Relaxed crystal structures

PrThAsTe (R3m), relaxed in r2SCAN+rVV10:
{"group": "R3m", "cell": {"a": 4.327, "c": 22.013}, "sites": [["Pr", "3a", 0, 0, 0], ["As", "3a", 0, 0, 0.7392], ["Th", "3a", 0, 0, 0.4764], ["Te", "3a", 0, 0, 0.2365]]}

PrThAsTe (P4/mmm), relaxed in r2SCAN+rVV10:
{"group": "P4/mmm", "cell": {"a": 4.356, "c": 6.214}, "sites": [["Th", "1a", 0, 0, 0], ["As", "1c", 0.5, 0.5, 0], ["Pr", "1d", 0.5, 0.5, 0.5], ["Te", "1b", 0, 0, 0.5]]}

PrThSbTe (F-43m), relaxed in r2SCAN+rVV10:
{"group": "F-43m", "cell": {"a": 7.739}, "sites": [["Pr", "4a", 0, 0, 0], ["Th", "4b", 0.5, 0.5, 0.5], ["Sb", "4c", 0.25, 0.25, 0.25], ["Te", "4d", 0.75, 0.75, 0.75]]}

PrThSbTe (F-43m), no spin, relaxed in r2SCAN+rVV10:
{"group": "F-43m", "cell": {"a": 7.726}, "sites": [["Pr", "4a", 0, 0, 0], ["Th", "4b", 0.5, 0.5, 0.5], ["Sb", "4c", 0.25, 0.25, 0.25], ["Te", "4d", 0.75, 0.75, 0.75]]}

Pr5Th3S6 (R-3m), relaxed in r2SCAN+rVV10:
{"group": "R-3m", "cell": {"a": 8.052, "c": 19.901}, "sites": [["Pr", "3a", 0, 0, 0], ["Pr", "3b", 0, 0, 0.5], ["Pr", "9e", 0.5, 0, 0], ["Th", "9d", 0.5, 0, 0.5], ["S", "18h", 0.1657, 0.8343, 0.084]]}

Pr5Th3S6 (R-3m), no spin, relaxed in r2SCAN+rVV10:
{"group": "R-3m", "cell": {"a": 8.052, "c": 19.901}, "sites": [["Pr", "3a", 0, 0, 0], ["Pr", "3b", 0, 0, 0.5], ["Pr", "9e", 0.5, 0, 0], ["Th", "9d", 0.5, 0, 0.5], ["S", "18h", 0.1657, 0.8343, 0.084]]}

PrThAsSe (R3m), relaxed in r2SCAN+rVV10:
{"group": "R3m", "cell": {"a": 4.239, "c": 20.836}, "sites": [["Pr", "3a", 0, 0, 0], ["As", "3a", 0, 0, 0.7476], ["Th", "3a", 0, 0, 0.4925], ["Se", "3a", 0, 0, 0.2446]]}

PrThSbSe (R3m), relaxed in r2SCAN+rVV10:
{"group": "R3m", "cell": {"a": 4.377, "c": 21.288}, "sites": [["Pr", "3a", 0, 0, 0], ["Sb", "3a", 0, 0, 0.7582], ["Th", "3a", 0, 0, 0.5133], ["Se", "3a", 0, 0, 0.2559]]}

PrThSbS (P63mc), relaxed in r2SCAN+rVV10:
{"group": "P6_3mc", "cell": {"a": 4.242, "c": 14.46}, "sites": [["S", "2a", 0, 0, 0], ["Pr", "2b", "1/3", "2/3", 0.1086], ["Sb", "2b", "1/3", "2/3", 0.7539], ["Th", "2b", "1/3", "2/3", 0.3934]]}
